Relaxed structures: Pm-3m TmMg(100) on Pmc21 AlGaN2(100) [wurtzite (11-20)]

2 cells of TmMg(100) on 1 of AlGaN2(100), with [01-1] along [001]; the film is strained by +2.9% and −3.7% in the plane and +1.0% along its normal. The learned potential PET-MAD placed the film on the substrate, for up to three pairs of terminations. DFT then relaxed up to 6 Å on each side of the interface, with the rest of the substrate held and the rest of the film rigid, and the same atoms of each slab alone.

The interface (12 Al, 12 Ga, 8 Mg, 24 N and 8 Tm atoms), relaxed in r2SCAN+rVV10:
64
Lattice="5.0877 0 0 0 5.4351 0 0 0 46.08" pbc="T T F"
N 3.234 1.844 6.556
N 0.689 3.591 6.556
Al 4.994 1.993 6.767
Al 2.449 3.441 6.771
N 0.597 0.937 8.124
Ga 2.554 0.9 8.072
Ga 0.01 4.534 8.073
N 3.14 4.497 8.126
Al 0.003 1.819 9.714
N 3.195 1.841 9.69
N 0.65 3.593 9.69
Al 2.546 3.615 9.715
N 0.588 0.94 11.267
Ga 2.547 0.913 11.264
Ga 0.003 4.521 11.264
N 3.132 4.494 11.268
Al 0 1.816 12.833
N 3.199 1.854 12.833
N 0.655 3.581 12.833
Al 2.544 3.619 12.833
N 0.58 0.944 14.403
Ga 2.542 0.915 14.403
N 3.124 4.491 14.403
Ga 5.086 4.52 14.403
Al 0 1.816 15.974
N 3.199 1.854 15.974
N 0.655 3.581 15.974
Al 2.544 3.619 15.974
N 0.58 0.944 17.545
Ga 2.542 0.915 17.545
N 3.124 4.491 17.545
Ga 5.086 4.52 17.545
N 3.193 1.85 19.121
Al 5.084 1.817 19.113
N 0.649 3.585 19.121
Al 2.541 3.619 19.113
N 0.582 0.937 20.672
Ga 2.538 0.915 20.7
N 3.126 4.499 20.672
Ga 5.082 4.521 20.7
Al 0.007 1.797 22.245
Al 2.551 3.639 22.245
N 3.207 1.873 22.267
N 0.663 3.563 22.267
N 0.616 0.879 23.75
N 3.159 4.557 23.75
Ga 2.59 1.021 23.907
Ga 0.046 4.415 23.908
Tm 0.202 1.437 25.745
Tm 2.746 4 25.746
Mg 2.727 1.271 27.655
Mg 0.183 4.167 27.655
Tm 0.183 1.396 29.494
Tm 2.727 4.042 29.494
Mg 2.724 1.36 31.374
Mg 0.18 4.078 31.374
Tm 0.18 1.36 33.261
Tm 2.724 4.078 33.261
Mg 2.726 1.361 35.193
Mg 0.182 4.078 35.193
Tm 0.181 1.359 37.163
Tm 2.725 4.077 37.163
Mg 2.726 1.359 39.177
Mg 0.182 4.076 39.177

The strained slab of Pm-3m TmMg(100) alone (8 Mg and 8 Tm atoms), relaxed in r2SCAN+rVV10:
16
Lattice="5.0877 0 0 0 5.4351 0 0 0 26.88" pbc="T T F"
Tm 0.173 1.363 6.827
Tm 2.716 4.08 6.827
Mg 2.716 1.362 8.655
Mg 0.172 4.08 8.655
Tm 0.172 1.363 10.524
Tm 2.716 4.08 10.524
Mg 2.716 1.362 12.446
Mg 0.172 4.08 12.446
Tm 0.172 1.362 14.333
Tm 2.716 4.08 14.333
Mg 2.718 1.363 16.265
Mg 0.174 4.08 16.265
Tm 0.173 1.361 18.235
Tm 2.717 4.079 18.235
Mg 2.718 1.361 20.25
Mg 0.174 4.079 20.25

The interface (12 Al, 12 Ga, 8 Mg, 24 N and 8 Tm atoms), relaxed in r2SCAN+rVV10:
64
Lattice="5.0877 0 0 0 5.4351 0 0 0 46.08" pbc="T T F"
N 0.616 0.947 6.553
N 3.158 4.485 6.553
Ga 2.424 0.736 6.733
Ga 4.968 4.695 6.733
Al 0.004 1.836 8.061
N 3.204 1.845 8.086
N 0.656 3.588 8.087
Al 2.545 3.597 8.06
Ga 2.541 0.906 9.686
N 0.579 0.953 9.663
N 3.122 4.481 9.662
Ga 5.083 4.528 9.687
N 3.194 1.85 11.236
Al 5.086 1.818 11.237
N 0.649 3.585 11.236
Al 2.541 3.617 11.237
N 0.58 0.944 12.805
Ga 2.542 0.915 12.805
N 3.124 4.491 12.805
Ga 5.086 4.52 12.805
Al 0 1.816 14.376
N 3.199 1.854 14.376
N 0.655 3.581 14.376
Al 2.544 3.619 14.376
N 0.58 0.944 15.947
Ga 2.542 0.915 15.947
N 3.124 4.491 15.947
Ga 5.086 4.52 15.947
Al 0 1.816 17.517
N 3.199 1.854 17.517
N 0.655 3.581 17.517
Al 2.544 3.619 17.517
N 0.584 0.94 19.086
Ga 2.542 0.916 19.089
N 3.128 4.495 19.086
Ga 5.086 4.519 19.089
Al 0 1.815 20.658
N 3.197 1.853 20.656
N 0.653 3.582 20.656
Al 2.543 3.62 20.658
N 0.592 0.923 22.221
Ga 2.546 0.926 22.238
Ga 0.002 4.51 22.238
N 3.136 4.512 22.221
Al 0.01 1.779 23.796
N 3.212 1.884 23.777
N 0.668 3.551 23.777
Al 2.554 3.657 23.796
Tm 2.784 1.26 25.8
Tm 0.24 4.176 25.8
Mg 0.219 1.462 27.687
Mg 2.763 3.975 27.687
Tm 2.763 1.318 29.544
Tm 0.219 4.118 29.544
Mg 0.216 1.36 31.434
Mg 2.76 4.077 31.434
Tm 2.76 1.36 33.321
Tm 0.216 4.077 33.321
Mg 0.218 1.36 35.253
Mg 2.761 4.077 35.253
Tm 2.76 1.359 37.223
Tm 0.216 4.076 37.223
Mg 0.218 1.358 39.238
Mg 2.761 4.076 39.238

The interface (12 Al, 12 Ga, 8 Mg, 24 N and 8 Tm atoms), relaxed in r2SCAN+rVV10:
64
Lattice="5.0877 0 0 0 5.4351 0 0 0 46.08" pbc="T T F"
N 3.234 1.844 6.709
N 0.689 3.591 6.709
Al 4.994 1.993 6.92
Al 2.449 3.441 6.924
Ga 2.554 0.9 8.225
Ga 0.01 4.534 8.226
N 0.597 0.937 8.277
N 3.14 4.497 8.278
N 3.195 1.841 9.843
N 0.65 3.593 9.843
Al 0.003 1.819 9.867
Al 2.546 3.615 9.868
N 0.588 0.94 11.42
Ga 2.547 0.913 11.417
Ga 0.003 4.521 11.417
N 3.132 4.494 11.421
Al 0 1.816 12.986
N 3.199 1.854 12.986
N 0.655 3.581 12.986
Al 2.544 3.619 12.986
N 0.58 0.944 14.556
Ga 2.542 0.915 14.556
N 3.124 4.491 14.556
Ga 5.086 4.52 14.556
Al 0 1.816 16.127
N 3.199 1.854 16.127
N 0.655 3.581 16.127
Al 2.544 3.619 16.127
N 0.58 0.944 17.698
Ga 2.542 0.915 17.698
N 3.124 4.491 17.698
Ga 5.086 4.52 17.698
Al 5.085 1.816 19.265
N 3.193 1.851 19.276
N 0.65 3.584 19.276
Al 2.541 3.62 19.265
N 0.583 0.935 20.824
N 3.127 4.5 20.824
Ga 2.539 0.918 20.852
Ga 5.083 4.518 20.852
Al 0.005 1.796 22.398
N 3.207 1.878 22.432
N 0.663 3.559 22.432
Al 2.549 3.64 22.398
N 0.621 0.871 23.893
N 3.165 4.566 23.892
Ga 2.538 0.943 24.014
Ga 5.082 4.494 24.014
Mg 0.048 1.728 25.597
Mg 2.592 3.711 25.597
Tm 2.66 1.35 27.738
Tm 0.116 4.089 27.737
Mg 0.119 1.37 29.584
Mg 2.663 4.071 29.584
Tm 2.671 1.362 31.424
Tm 0.127 4.079 31.424
Mg 0.127 1.362 33.311
Mg 2.671 4.079 33.311
Tm 2.667 1.362 35.272
Tm 0.123 4.08 35.272
Mg 0.127 1.365 37.223
Mg 2.671 4.083 37.223
Tm 2.671 1.362 39.125
Tm 0.127 4.08 39.125

The strained slab of Pm-3m TmMg(100) alone (8 Mg and 8 Tm atoms), relaxed in r2SCAN+rVV10:
16
Lattice="5.0877 0 0 0 5.4351 0 0 0 26.88" pbc="T T F"
Mg 0.12 1.364 6.746
Mg 2.664 4.081 6.746
Tm 2.664 1.363 8.751
Tm 0.12 4.082 8.751
Mg 0.12 1.364 10.667
Mg 2.664 4.08 10.667
Tm 2.664 1.364 12.55
Tm 0.12 4.081 12.55
Mg 0.12 1.364 14.437
Mg 2.664 4.081 14.437
Tm 2.66 1.364 16.398
Tm 0.116 4.082 16.398
Mg 0.12 1.367 18.349
Mg 2.664 4.085 18.349
Tm 2.664 1.364 20.251
Tm 0.12 4.082 20.251
